Relaxed surfaces of Mn2SiCo3 (P63/mmc)

Miller indices refer to the conventional cell with roughly a = 4.7 Å, c = 7.5 Å. A slab's termination, or an adsorbate's site, needn't be the most stable one. Unless it was free, the lattice is the bulk crystal's, which may come from another functional.

A (11-20) slab (30 Co, 20 Mn and 10 Si atoms, net moment 127.7 μB), relaxed in r2SCAN:
60
Lattice="7.6102 0 0 0 8.1521 0 0 0 25.9827" pbc="T T F"
Co 5.708 0.551 7.176
Co 1.903 7.601 7.176
Co 5.708 2.704 8.337
Co 1.903 5.448 8.337
Mn 0.479 1.372 8.361
Mn 3.326 1.372 8.361
Si 0 4.076 8.384
Si 3.805 4.076 8.384
Mn 4.284 6.78 8.361
Mn 7.132 6.78 8.361
Co 5.708 0.686 9.378
Co 1.903 3.337 9.389
Co 5.708 4.815 9.389
Co 1.903 7.466 9.378
Si 0 0 10.66
Si 3.805 0 10.66
Co 1.903 1.412 10.66
Mn 4.306 2.718 10.658
Mn 7.11 2.718 10.658
Mn 0.501 5.434 10.658
Mn 3.304 5.434 10.658
Co 5.708 6.74 10.66
Co 5.708 0.692 11.846
Co 1.903 3.372 11.776
Co 5.708 4.78 11.776
Co 1.903 7.46 11.846
Mn 0.487 1.358 12.991
Mn 3.318 1.358 12.991
Co 5.708 2.687 12.991
Si 0 4.076 12.991
Si 3.805 4.076 12.991
Co 1.903 5.465 12.991
Mn 4.292 6.794 12.991
Mn 7.123 6.794 12.991
Co 5.708 0.692 14.137
Co 1.903 7.46 14.137
Co 1.903 3.372 14.207
Co 5.708 4.78 14.207
Si 0 0 15.323
Si 3.805 0 15.323
Co 1.903 1.412 15.323
Mn 4.306 2.718 15.325
Mn 7.11 2.718 15.325
Mn 0.501 5.434 15.325
Mn 3.304 5.434 15.325
Co 5.708 6.74 15.323
Co 5.708 0.686 16.605
Co 1.903 3.337 16.594
Co 5.708 4.815 16.594
Co 1.903 7.466 16.605
Mn 0.479 1.372 17.621
Mn 3.326 1.372 17.621
Co 5.708 2.704 17.646
Si 0 4.076 17.599
Si 3.805 4.076 17.599
Co 1.903 5.448 17.646
Mn 4.284 6.78 17.621
Mn 7.132 6.78 17.621
Co 5.708 0.551 18.806
Co 1.903 7.601 18.806

A (11-20) slab (30 Co, 20 Mn and 10 Si atoms, net moment 126.7 μB), relaxed in r2SCAN with the first 24 atoms held:
60
Lattice="7.6102 0 0 0 8.1521 0 0 0 24.9017" pbc="T T F"
Si 0 0 10.702
Si 3.805 0 10.702
Co 1.903 1.396 10.702
Mn 4.295 2.717 10.702
Mn 7.12 2.717 10.702
Mn 0.49 5.435 10.702
Mn 3.315 5.435 10.702
Co 5.708 6.757 10.702
Co 1.903 3.378 11.847
Co 5.708 4.774 11.847
Co 5.708 0.698 11.91
Co 1.903 7.454 11.91
Mn 0.49 1.359 13.055
Mn 3.315 1.359 13.055
Co 5.708 2.681 13.055
Si 0 4.076 13.055
Si 3.805 4.076 13.055
Co 1.903 5.472 13.055
Mn 4.295 6.793 13.055
Mn 7.12 6.793 13.055
Co 5.708 0.698 14.2
Co 1.903 7.454 14.2
Co 1.903 3.378 14.264
Co 5.708 4.774 14.264
Co 5.708 0.435 7.229
Co 1.903 7.717 7.229
Co 1.903 3.027 7.311
Co 5.708 5.125 7.311
Si 0 4.076 8.184
Si 3.805 4.076 8.184
Co 5.708 2.64 8.297
Co 1.903 5.512 8.297
Mn 0.454 1.357 8.413
Mn 3.351 1.357 8.413
Mn 4.259 6.795 8.413
Mn 7.156 6.795 8.413
Co 5.708 0.689 9.453
Co 1.903 3.402 9.535
Co 5.708 4.75 9.535
Co 1.903 7.463 9.453
Si 0 0 15.42
Si 3.805 0 15.42
Co 1.903 1.407 15.382
Mn 4.316 2.728 15.384
Mn 7.099 2.728 15.384
Mn 0.511 5.424 15.384
Mn 3.294 5.424 15.384
Co 5.708 6.745 15.382
Co 1.903 3.371 16.633
Co 5.708 4.781 16.633
Co 5.708 0.714 16.704
Co 1.903 7.438 16.704
Mn 0.473 1.372 17.618
Mn 3.332 1.372 17.618
Mn 4.278 6.78 17.618
Mn 7.137 6.78 17.618
Co 5.708 2.684 17.704
Si 0 4.076 17.654
Si 3.805 4.076 17.654
Co 1.903 5.468 17.704

A (10-11) slab (36 Co, 24 Mn and 12 Si atoms, net moment 151.9 μB), relaxed in r2SCAN:
72
Lattice="8.9481 0 0 -2.4756 9.0818 0 0 0 25.0593" pbc="T T F"
Si 3.214 0.869 7.343
Co 1.027 0.277 7.541
Co 0.107 4.906 7.645
Mn 6.074 4.082 7.706
Mn 4.797 8.628 7.711
Mn 1.672 2.83 8.178
Mn 0.395 7.485 8.187
Co 4.915 0.083 8.627
Co 4.28 2.423 8.608
Co 3.575 4.632 8.634
Co 2.957 6.893 8.638
Si 5.199 6.28 8.925
Si 6.45 1.767 8.991
Co -0.813 3.443 9.122
Co -1.437 5.694 9.121
Co -0.225 1.155 9.176
Co -2.097 7.967 9.176
Mn 2.399 0.652 9.838
Mn 1.193 5.206 9.798
Co 3.027 3.266 10.386
Mn 5.641 3.976 10.405
Co 1.783 7.802 10.388
Mn 4.403 8.519 10.418
Si 0.735 2.661 10.743
Si -0.494 7.161 10.743
Mn 4.817 1.314 11.116
Co 7.459 2.036 11.076
Mn 3.573 5.852 11.112
Co 6.2 6.563 11.052
Mn 0.333 0.085 11.714
Mn -0.899 4.638 11.691
Co 2.378 1.84 12.238
Co 1.74 4.162 12.245
Co 0.498 8.702 12.247
Co 1.128 6.375 12.255
Si 3.999 3.537 12.532
Si 2.756 8.061 12.528
Co 6.854 0.676 12.821
Co 6.257 2.897 12.812
Co 5.627 5.223 12.805
Co 5.016 7.436 12.814
Mn -0.05 2.431 13.345
Mn -1.293 6.96 13.368
Mn 4.414 1.202 13.944
Mn 3.183 5.746 13.947
Co 1.773 0.48 13.983
Co 0.556 5.036 14.007
Si 7.25 4.437 14.317
Si 6.021 8.937 14.316
Mn 2.353 3.079 14.641
Co 4.972 3.796 14.671
Mn 1.115 7.622 14.654
Co 3.728 8.332 14.673
Mn 6.832 1.864 15.221
Mn 5.563 6.392 15.262
Co 0.508 1.361 15.883
Co -0.096 3.632 15.883
Co -0.755 5.904 15.939
Co -1.379 8.155 15.937
Si 2.782 0.749 16.068
Si 1.557 5.319 16.134
Co 4.317 2.434 16.433
Co 3.799 4.705 16.421
Co 3.181 6.966 16.426
Co 4.952 0.093 16.452
Mn 6.361 4.113 16.872
Mn 5.083 8.768 16.881
Mn 1.959 2.97 17.349
Co 6.649 6.692 17.414
Mn 0.682 7.516 17.354
Co 8.204 2.24 17.518
Si 6.018 1.648 17.716

A (0001) slab (24 Co, 16 Mn and 8 Si atoms, net moment 99.3 μB), relaxed in r2SCAN:
48
Lattice="4.7066 0 0 0 8.1521 0 0 0 29.5005" pbc="T T F"
Si 0 8.142 7.243
Mn 2.353 1.223 7.753
Mn 0 5.501 7.757
Co 0 1.439 9.035
Co 1.168 3.389 9.013
Co 3.538 3.389 9.013
Co 2.353 5.403 9.03
Co 1.228 7.412 9.088
Co 3.479 7.412 9.088
Mn 0 5.42 10.436
Mn 2.353 1.361 10.452
Si 0 0.029 10.916
Si 2.353 4.059 10.941
Mn 0 2.705 11.434
Mn 2.353 6.795 11.442
Co 2.353 2.67 12.841
Co 1.142 4.776 12.838
Co 3.565 4.776 12.838
Co 0 6.759 12.85
Co 1.207 0.692 12.853
Co 3.499 0.692 12.853
Mn 0 2.715 14.254
Mn 2.353 6.796 14.256
Si 2.353 4.075 14.737
Si 0 0.001 14.763
Mn 2.353 1.361 15.246
Mn 0 5.432 15.244
Co 1.146 3.384 16.647
Co 3.561 3.384 16.647
Co 0 1.406 16.659
Co 2.353 5.469 16.651
Co 1.211 7.452 16.663
Co 3.495 7.452 16.663
Mn 2.353 1.371 18.067
Mn 0 5.433 18.059
Si 0 0.017 18.559
Si 2.353 4.047 18.584
Mn 0 2.715 19.048
Mn 2.353 6.808 19.064
Co 1.126 4.816 20.412
Co 3.581 4.816 20.412
Co 1.185 0.687 20.487
Co 3.521 0.687 20.487
Co 2.353 2.637 20.465
Co 0 6.825 20.47
Mn 0 2.853 21.748
Mn 2.353 6.727 21.743
Si 2.353 4.087 22.257

A (10-10) slab (36 Co, 24 Mn and 12 Si atoms, net moment 150.1 μB), relaxed in r2SCAN:
72
Lattice="7.6102 0 0 0 9.4132 0 0 0 26.5081" pbc="T T F"
Si 3.811 0.01 7.373
Si 7.604 0.01 7.373
Co 5.708 1.199 7.872
Co 5.708 3.539 7.916
Co 5.708 5.875 7.91
Co 5.708 8.221 7.864
Co 1.903 0.007 8.445
Co 1.903 4.703 8.502
Mn 0.463 2.288 8.563
Mn 3.342 2.288 8.563
Mn 0.462 7.131 8.552
Mn 3.344 7.131 8.552
Co 5.708 2.362 9.823
Mn 4.29 4.709 9.822
Mn 7.125 4.709 9.822
Co 5.708 7.056 9.814
Mn 4.307 0.003 9.957
Mn 7.108 0.003 9.957
Co 1.903 3.551 10.429
Co 1.903 5.867 10.42
Co 1.903 1.115 10.545
Co 1.903 8.302 10.534
Si 0.011 2.358 11.229
Si 3.794 2.358 11.229
Si 0.009 7.055 11.224
Si 3.796 7.055 11.224
Co 5.708 1.161 11.949
Co 5.708 3.558 11.918
Co 5.708 5.847 11.907
Co 5.708 8.262 11.936
Mn 0.5 4.701 12.545
Mn 3.306 4.701 12.545
Mn 0.493 0.008 12.603
Mn 3.312 0.008 12.603
Co 1.903 2.357 12.61
Co 1.903 7.061 12.596
Co 5.708 4.703 13.898
Mn 4.298 7.052 13.905
Mn 7.117 7.052 13.905
Co 5.708 9.412 13.912
Mn 4.305 2.359 13.963
Mn 7.111 2.359 13.963
Co 1.903 1.212 14.601
Co 1.903 3.502 14.59
Co 1.903 5.899 14.559
Co 1.903 8.211 14.572
Si 3.814 0.004 15.285
Si 7.601 0.004 15.285
Si 3.816 4.702 15.279
Si 7.599 4.702 15.279
Co 5.708 5.945 15.963
Co 5.708 8.171 15.974
Co 5.708 1.193 16.088
Co 5.708 3.508 16.079
Mn 0.502 7.057 16.551
Mn 3.303 7.057 16.551
Co 1.903 0.004 16.694
Mn 0.485 2.351 16.686
Mn 3.32 2.351 16.686
Co 1.903 4.698 16.685
Mn 4.268 4.772 17.945
Mn 7.147 4.772 17.945
Co 5.708 2.357 18.006
Mn 4.267 9.342 17.956
Mn 7.149 9.342 17.956
Co 5.708 7.053 18.063
Co 1.903 1.185 18.598
Co 1.903 3.521 18.592
Co 1.903 5.861 18.636
Co 1.903 8.252 18.644
Si 0.006 7.05 19.135
Si 3.799 7.05 19.135

A (10-12) slab (24 Co, 16 Mn and 8 Si atoms, net moment 101.1 μB), relaxed in r2SCAN:
48
Lattice="4.7066 0 0 0 11.1522 0 0 0 25.1955" pbc="T T F"
Mn 0 2.836 7.353
Co 1.179 0.468 7.604
Co 3.528 0.468 7.604
Mn 2.353 9.182 7.976
Co 0 5.546 8.064
Si 0 7.826 8.37
Si 2.353 2.245 8.463
Co 0 10.116 8.824
Mn 2.353 6.471 9.043
Co 1.166 4.074 9.305
Co 3.54 4.074 9.305
Mn 0 1.543 9.751
Mn 2.353 11.076 9.924
Co 1.206 8.562 10.311
Co 3.501 8.562 10.311
Mn 0 6.129 10.635
Co 2.353 2.502 10.791
Si 2.353 4.792 11.212
Si 0 10.392 11.163
Co 2.353 7.12 11.671
Mn 0 3.476 11.782
Co 1.208 1.043 12.122
Co 3.498 1.043 12.122
Mn 2.353 9.735 12.49
Mn 0 8.059 12.705
Co 1.145 5.598 13.074
Co 3.561 5.598 13.074
Mn 2.353 3.165 13.413
Co 0 10.674 13.525
Si 0 1.849 13.983
Si 2.353 7.402 14.032
Co 0 4.139 14.404
Mn 2.353 0.512 14.561
Co 1.147 9.231 14.884
Co 3.559 9.231 14.884
Mn 0 6.717 15.272
Mn 2.353 5.098 15.444
Co 1.187 2.567 15.891
Co 3.52 2.567 15.891
Mn 0 0.17 16.152
Co 2.353 7.677 16.372
Si 0 4.396 16.733
Si 2.353 9.967 16.826
Co 2.353 1.095 17.131
Mn 0 8.611 17.22
Co 1.174 6.173 17.591
Co 3.532 6.173 17.591
Mn 2.353 3.805 17.842

A (11-22) slab (36 Co, 24 Mn and 12 Si atoms, net moment 151.1 μB), relaxed in r2SCAN with the first 24 atoms held:
72
Lattice="8.1521 0 0 0 8.9481 0 0 0 25.5459" pbc="T T F"
Mn 2.717 0.344 11.143
Mn 1.359 4.818 11.143
Si 0 0.761 11.401
Co 3.378 2.981 11.428
Co 7.454 3.014 11.374
Si 4.076 5.235 11.401
Co 0.698 7.455 11.428
Co 4.774 7.488 11.374
Mn 5.435 1.178 11.659
Mn 6.793 5.652 11.659
Co 1.396 2.379 12.402
Co 2.681 6.853 12.402
Mn 5.435 3.58 13.144
Mn 6.793 8.054 13.144
Co 7.454 1.743 13.429
Co 3.378 1.777 13.375
Si 0 3.997 13.402
Co 4.774 6.217 13.429
Co 0.698 6.251 13.375
Si 4.076 8.471 13.402
Mn 2.717 4.414 13.66
Mn 1.359 8.888 13.66
Co 5.472 1.141 14.403
Co 6.757 5.615 14.403
Mn 2.713 2.783 7.258
Mn 1.363 7.257 7.258
Si 8.132 3.244 7.408
Si 4.097 7.718 7.408
Co 0.547 1.009 7.471
Co 4.925 1.031 7.481
Co 3.529 5.483 7.471
Co 7.303 5.505 7.481
Mn 5.444 3.611 7.764
Mn 6.784 8.085 7.764
Co 2.644 0.397 8.314
Co 1.432 4.871 8.314
Mn 6.815 1.585 9.173
Mn 5.413 6.059 9.173
Co 3.397 4.263 9.347
Co 0.679 8.737 9.347
Si 4.054 1.979 9.396
Co 7.441 4.233 9.439
Si 0.022 6.453 9.396
Co 4.787 8.707 9.439
Mn 1.351 2.433 9.667
Mn 2.725 6.907 9.667
Co 5.46 3.597 10.439
Co 6.768 8.071 10.439
Mn 1.329 2.352 15.137
Mn 2.747 6.826 15.137
Co 3.378 0.494 15.445
Co 7.471 0.537 15.362
Si 4.059 2.767 15.395
Co 0.698 4.968 15.445
Co 4.757 5.011 15.362
Si 0.017 7.241 15.395
Mn 6.787 3.157 15.664
Mn 5.441 7.631 15.664
Co 2.656 4.372 16.448
Co 1.42 8.846 16.448
Mn 5.477 1.092 17.124
Mn 6.751 5.566 17.124
Si 0.01 1.47 17.45
Co 0.591 3.728 17.358
Co 4.808 3.696 17.377
Si 4.066 5.944 17.45
Co 3.485 8.202 17.358
Co 7.42 8.17 17.377
Mn 2.708 1.966 17.537
Mn 1.368 6.44 17.537
Co 6.736 3.127 18.31
Co 5.492 7.601 18.31

A (11-21) slab (30 Co, 20 Mn and 10 Si atoms, net moment 126.4 μB), relaxed in r2SCAN with the first 21 atoms held:
60
Lattice="8.1521 0 0 4.076 7.9658 0 0 0 25.4908" pbc="T T F"
Mn 5.435 5.412 10.93
Si 8.152 5.88 11.074
Mn 10.869 6.348 11.219
Co 3.378 3.724 11.606
Co 6.757 7.698 11.637
Co 7.454 3.705 11.667
Mn 6.793 1.081 12.054
Si 4.076 1.55 12.199
Mn 1.359 2.018 12.343
Co 4.774 7.36 12.73
Co 5.472 3.367 12.761
Co 8.85 7.341 12.791
Mn 9.511 4.717 13.178
Si 4.076 5.185 13.323
Mn 6.793 5.653 13.468
Co 3.378 3.01 13.915
Co 7.454 3.029 13.854
Co 10.833 7.003 13.885
Mn 2.717 0.386 14.302
Si 8.152 0.854 14.447
Mn 5.435 1.323 14.592
Co 2.695 1.033 7.219
Co 7.578 5.508 7.306
Mn 6.75 2.409 7.738
Si 4.085 2.864 7.772
Mn 9.502 3.383 7.965
Co 4.675 0.675 8.265
Co 0.748 0.836 8.288
Co 5.445 4.748 8.266
Mn 9.551 6.138 8.76
Si 4.086 6.583 8.835
Mn 6.75 7.081 8.999
Co 3.371 4.429 9.301
Co 7.467 4.43 9.268
Co 6.741 0.405 9.35
Mn 2.716 1.781 9.847
Si 8.121 2.239 9.986
Mn 5.416 2.713 10.153
Co 4.786 0.099 10.477
Co 9.57 4.065 10.528
Co 0.686 0.073 10.57
Co 1.407 2.668 14.965
Co 8.862 6.658 14.984
Co 4.767 6.633 15.076
Mn 5.42 4.027 15.364
Si 8.127 4.506 15.555
Mn 2.715 4.953 15.673
Co 3.346 2.274 16.2
Co 7.446 2.311 16.207
Co 6.741 6.326 16.199
Mn 10.855 7.668 16.512
Si 4.074 0.124 16.718
Mn 1.375 0.587 16.777
Co 5.431 1.977 17.219
Co 9.031 5.858 17.193
Co 4.594 6.001 17.21
Mn 9.482 3.311 17.506
Si 4.053 3.867 17.668
Mn 6.744 4.311 17.781
Co 7.588 1.459 18.23

A (20-23) slab (42 Co, 28 Mn and 14 Si atoms, net moment 176.9 μB), relaxed in r2SCAN with the first 33 atoms held:
84
Lattice="4.7066 0 0 2.3533 19.5241 0 0 0 26.5452" pbc="T T F"
Co 3.562 18.431 11.036
Co 5.851 18.431 11.036
Mn 2.353 11.397 11.461
Mn 4.707 5.113 11.642
Si 4.707 0.827 11.684
Mn 2.353 16.065 11.726
Mn 4.707 9.781 11.906
Co 1.209 2.747 12.331
Co 3.498 2.747 12.331
Co 4.707 12.475 12.375
Si 4.707 14.832 12.478
Co 1.145 7.392 12.625
Co 3.562 7.392 12.625
Co 4.707 17.189 12.582
Mn 2.353 0.358 13.05
Mn 2.353 13.599 13.23
Mn 2.353 5.027 13.315
Si 2.353 9.313 13.273
Mn 2.353 18.267 13.495
Co 3.562 11.233 13.92
Co 5.851 11.233 13.92
Co 4.707 1.436 13.963
Si 4.707 3.793 14.067
Co 4.707 6.151 14.171
Co 3.498 15.878 14.214
Co 5.915 15.878 14.214
Mn 4.707 8.844 14.639
Mn 2.353 2.56 14.819
Mn 4.707 13.512 14.904
Si 4.707 17.798 14.861
Mn 2.353 7.229 15.084
Co 1.145 0.194 15.509
Co 3.562 0.194 15.509
Mn 4.707 3.946 7.376
Co 1.177 1.615 7.977
Co 3.529 1.615 7.977
Co 4.707 7.493 7.964
Si 2.353 3.548 8.546
Mn 2.353 7.679 8.627
Mn 4.707 18.738 8.646
Mn 2.353 12.199 8.883
Co 1.113 5.473 9.09
Co 3.594 5.473 9.09
Si 2.353 17.402 9.239
Co 2.353 15.085 9.266
Co 4.707 0.242 9.37
Co 3.547 9.852 9.371
Co 5.866 9.852 9.371
Mn 4.707 2.943 9.908
Si 4.707 11.775 10.069
Mn 4.707 16.158 10.094
Mn 2.353 1.367 10.315
Mn 4.707 7.595 10.296
Co 3.529 13.77 10.67
Co 5.884 13.77 10.67
Co 2.353 4.039 10.807
Si 2.353 6.326 10.914
Co 2.353 8.746 10.993
Co 2.353 9.897 15.561
Si 2.353 12.261 15.659
Co 2.353 14.608 15.735
Co 1.178 4.81 15.861
Co 3.529 4.81 15.861
Mn 2.353 17.294 16.222
Si 4.707 6.79 16.417
Mn 4.707 11.052 16.377
Mn 4.707 2.455 16.455
Mn 4.707 15.721 16.619
Co 1.215 8.599 17.134
Co 3.491 8.599 17.134
Co 4.707 18.398 17.173
Si 2.353 1.212 17.313
Co 2.353 3.515 17.281
Co 3.538 13.266 17.434
Co 5.875 13.266 17.434
Mn 2.353 6.274 17.65
Mn 2.353 19.436 17.902
Si 2.353 15.198 18
Mn 2.353 10.865 18.054
Co 3.527 17.079 18.595
Co 5.886 17.079 18.595
Si 4.707 9.773 18.657
Co 4.707 12.021 18.886
Mn 4.707 14.78 19.178

A (10-13) slab (30 Co, 20 Mn and 10 Si atoms, net moment 126.4 μB), relaxed in r2SCAN with the first 20 atoms held:
60
Lattice="4.7066 0 0 2.3533 14.4028 0 0 0 24.8496" pbc="T T F"
Mn 2.353 10.048 10.428
Co 3.498 12.54 10.54
Co 5.915 12.54 10.54
Mn 2.353 0.598 10.672
Co 4.707 4.201 11.248
Si 2.353 7.482 11.447
Co 4.707 10.763 11.646
Mn 2.353 14.365 12.223
Co 1.209 2.423 12.355
Co 3.498 2.423 12.355
Mn 2.353 4.916 12.467
Si 4.707 12.953 12.524
Mn 4.707 6.587 12.582
Co 3.562 9.079 12.694
Co 5.851 9.079 12.694
Mn 2.353 11.54 12.826
Co 2.353 0.74 13.402
Si 4.707 4.021 13.601
Co 2.353 7.302 13.8
Mn 4.707 10.905 14.376
Si 2.353 14.268 7.308
Co 2.353 3.33 7.408
Mn 4.707 6.897 8.036
Si 2.353 5.477 8.17
Co 3.531 9.364 8.192
Co 5.882 9.364 8.192
Co 1.186 1.629 8.342
Co 3.52 1.629 8.342
Mn 2.353 11.846 8.265
Mn 4.707 13.67 8.283
Mn 4.707 4.004 8.548
Co 2.353 7.641 9.063
Si 4.707 11.096 9.131
Co 2.353 14.224 9.591
Mn 2.353 3.405 10.042
Co 1.15 5.861 10.21
Co 3.557 5.861 10.21
Mn 4.707 8.392 10.316
Si 4.707 1.985 10.362
Co 3.493 13.359 14.492
Co 5.92 13.359 14.492
Mn 4.707 1.481 14.613
Mn 2.353 3.109 14.737
Si 2.353 9.519 14.654
Co 1.205 5.639 14.838
Co 3.501 5.639 14.838
Mn 4.707 8.084 14.978
Co 2.353 11.694 15.648
Si 2.353 0.455 15.87
Co 4.707 3.871 15.988
Mn 2.353 7.512 16.492
Co 3.544 9.917 16.619
Co 5.869 9.917 16.619
Mn 4.707 12.318 16.669
Mn 2.353 14.129 16.751
Co 1.182 2.156 16.867
Co 3.525 2.156 16.867
Si 4.707 6.05 16.876
Mn 2.353 4.613 17.015
Co 4.707 8.226 17.601

A (21-30) slab (42 Co, 28 Mn and 14 Si atoms, net moment 178.3 μB), relaxed in r2SCAN:
84
Lattice="7.6102 0 0 0 12.4525 0 0 0 24.5506" pbc="T T F"
Co 5.708 5.133 7.266
Mn 4.258 11.522 7.312
Mn 7.157 11.522 7.312
Co 1.903 4.105 7.448
Co 1.903 10.254 7.492
Co 5.708 1.374 7.838
Si 0.005 8.89 7.773
Si 3.8 8.89 7.773
Co 5.708 7.518 7.916
Mn 0.477 6.24 8.237
Mn 3.328 6.24 8.237
Co 1.903 12.355 8.169
Co 5.708 9.786 8.634
Mn 4.289 3.549 8.742
Mn 7.127 3.549 8.742
Co 1.903 2.248 8.854
Co 1.903 8.351 8.901
Si 0.035 0.906 9.21
Si 3.77 0.906 9.21
Co 5.708 5.793 9.384
Co 5.708 11.981 9.431
Co 1.903 4.426 9.628
Mn 0.515 10.651 9.759
Mn 3.29 10.651 9.759
Co 5.708 1.814 10.203
Mn 4.303 8.004 10.247
Mn 7.112 8.004 10.247
Co 1.903 6.724 10.506
Co 1.903 0.433 10.557
Si 0.012 5.318 10.755
Si 3.793 5.318 10.755
Co 5.708 10.259 10.925
Co 5.708 3.968 11.016
Co 1.903 8.851 11.246
Mn 0.502 2.677 11.254
Mn 3.303 2.677 11.254
Mn 4.303 0.015 11.73
Mn 7.112 0.015 11.73
Co 5.708 6.243 11.779
Co 1.903 11.136 12.036
Co 1.903 4.887 12.063
Si 0 9.784 12.275
Si 3.805 9.784 12.275
Co 5.708 2.229 12.488
Co 5.708 8.433 12.515
Co 1.903 0.873 12.771
Mn 0.498 7.101 12.821
Mn 3.307 7.101 12.821
Mn 4.307 4.439 13.297
Mn 7.108 4.439 13.297
Co 5.708 10.717 13.305
Co 1.903 3.148 13.535
Co 1.903 9.309 13.625
Si 3.817 1.798 13.796
Si 7.598 1.798 13.796
Co 5.708 0.392 14.045
Co 5.708 6.683 13.993
Co 1.903 5.302 14.348
Mn 0.498 11.564 14.303
Mn 3.307 11.564 14.303
Mn 4.32 8.917 14.791
Mn 7.095 8.917 14.791
Co 5.708 2.689 14.923
Co 1.903 7.587 15.119
Co 1.903 1.322 15.167
Si 3.84 6.21 15.34
Si 7.575 6.21 15.34
Co 5.708 11.217 15.649
Co 5.708 4.868 15.697
Mn 0.484 3.567 15.809
Mn 3.322 3.567 15.809
Co 1.903 9.782 15.917
Mn 4.282 0.876 16.314
Mn 7.133 0.876 16.314
Co 5.708 7.213 16.382
Co 1.903 12.05 16.635
Co 1.903 5.741 16.713
Si 3.81 10.678 16.778
Si 7.606 10.678 16.778
Co 5.708 3.01 17.102
Co 5.708 9.314 17.059
Mn 0.453 8.046 17.238
Mn 3.352 8.046 17.238
Co 1.903 1.982 17.285

A (20-21) slab (36 Co, 24 Mn and 12 Si atoms, net moment 150.3 μB), relaxed in r2SCAN with the first 26 atoms held:
72
Lattice="4.7066 0 0 2.3533 15.7568 0 0 0 25.6369" pbc="T T F"
Si 2.353 2.621 10.622
Mn 2.353 14.824 11.077
Co 3.562 8.315 11.425
Co 5.851 8.315 11.425
Mn 4.707 10.797 11.405
Co 2.353 0.422 11.478
Si 2.353 6.297 11.607
Co 2.353 12.171 11.735
Mn 4.707 1.796 11.808
Co 1.145 4.278 11.789
Co 3.562 4.278 11.789
Mn 4.707 13.526 12.136
Si 2.353 9.972 12.591
Mn 4.707 6.419 13.046
Mn 2.353 2.392 13.374
Co 2.353 7.774 13.447
Co 3.562 15.666 13.393
Co 5.851 15.666 13.393
Si 2.353 13.648 13.575
Co 4.707 3.766 13.704
Mn 4.707 9.147 13.777
Co 3.562 11.63 13.757
Co 5.851 11.63 13.757
Mn 2.353 5.12 14.105
Si 4.707 1.567 14.56
Mn 4.707 13.77 15.015
Mn 2.353 0.124 7.321
Mn 2.353 11.872 7.549
Co 4.707 1.666 7.607
Co 3.46 9.354 7.609
Co 5.953 9.354 7.609
Si 4.707 7.308 7.654
Co 4.707 13.369 7.765
Co 1.145 5.264 7.89
Co 3.561 5.264 7.89
Mn 2.353 2.882 7.953
Mn 2.353 14.558 8.284
Si 4.707 11.139 8.455
Mn 2.353 7.468 9.05
Co 1.142 0.982 9.434
Co 3.565 0.982 9.434
Mn 4.707 3.47 9.456
Co 4.707 8.843 9.509
Co 2.353 4.83 9.743
Si 4.707 14.696 9.656
Mn 2.353 10.191 9.827
Co 3.515 12.668 9.829
Co 5.898 12.668 9.829
Mn 4.707 6.174 10.17
Co 1.188 7.281 15.347
Co 3.518 7.281 15.347
Mn 2.353 9.761 15.355
Co 2.353 15.13 15.429
Si 4.707 5.25 15.55
Mn 2.353 0.751 15.662
Co 1.213 3.218 15.738
Co 3.494 3.218 15.738
Co 4.707 11.085 15.663
Mn 2.353 12.5 16.138
Si 4.707 8.808 16.724
Mn 2.353 5.396 16.914
Mn 4.707 1.316 17.295
Co 3.507 14.591 17.344
Co 5.906 14.591 17.344
Co 4.707 6.595 17.419
Si 4.707 12.622 17.49
Mn 2.353 8.073 17.635
Co 3.464 10.577 17.569
Co 5.949 10.577 17.569
Co 2.353 2.739 17.657
Mn 4.707 4.091 17.91
Si 2.353 0.574 18.254

A (11-23) slab (36 Co, 24 Mn and 12 Si atoms, net moment 151.6 μB), relaxed in r2SCAN with the first 29 atoms held:
72
Lattice="8.1521 0 0 4.076 10.3806 0 0 0 24.6081" pbc="T T F"
Mn 9.511 10.329 10.493
Co 3.378 1.762 10.614
Co 7.454 1.805 10.567
Co 6.757 6.974 10.59
Mn 9.511 3.619 10.688
Si 4.076 3.979 11.022
Mn 6.793 4.338 11.355
Co 4.774 6.195 11.43
Co 1.396 0.983 11.453
Co 8.85 6.152 11.476
Mn 10.869 8.009 11.551
Si 8.152 8.369 11.884
Mn 5.435 8.728 12.218
Co 3.378 0.205 12.292
Co 7.454 0.162 12.339
Co 2.681 5.374 12.316
Mn 5.435 2.019 12.414
Si 8.152 2.378 12.747
Mn 2.717 2.738 13.08
Co 4.774 4.552 13.202
Co 8.85 4.595 13.155
Co 9.548 9.764 13.178
Mn 6.793 6.409 13.276
Si 4.076 6.768 13.61
Mn 9.511 7.128 13.943
Co 6.757 3.773 14.041
Co 11.53 8.985 14.018
Mn 1.359 0.418 14.139
Co 7.454 8.942 14.064
Co 3.33 5.098 7.249
Co 6.783 10.132 7.208
Mn 9.65 6.891 7.394
Si 4.151 7.208 7.587
Mn 6.742 7.634 8.017
Co 4.847 9.427 8.024
Co 9.56 4.234 8.146
Co 8.772 9.394 8.052
Mn 6.805 0.777 8.216
Si 4.091 1.22 8.4
Mn 1.412 1.568 8.756
Co 3.417 3.411 8.835
Co 10.833 8.594 8.849
Co 7.549 3.365 8.914
Mn 5.39 5.203 9.014
Si 8.063 5.621 9.191
Co 5.487 2.608 9.673
Mn 2.726 5.914 9.659
Co 8.868 7.816 9.706
Co 4.756 7.758 9.8
Mn 6.795 9.661 9.855
Si 4.088 9.969 10.149
Si 4.088 0.764 14.51
Mn 6.796 1.097 14.772
Co 8.857 2.927 14.946
Co 4.777 2.973 14.852
Mn 2.737 4.825 14.981
Co 5.481 8.155 14.95
Si 8.086 5.152 15.408
Mn 5.387 5.568 15.61
Co 7.546 7.399 15.73
Co 2.696 2.136 15.819
Co 3.414 7.372 15.811
Mn 9.544 9.171 15.837
Si 4.027 9.596 16.205
Mn 6.782 9.967 16.418
Co 5.016 1.309 16.545
Co 0.545 1.369 16.534
Co 9.564 6.529 16.488
Mn 6.772 3.183 16.582
Si 4.156 3.507 17.058
Mn 9.654 3.874 17.231
Co 3.339 5.64 17.371
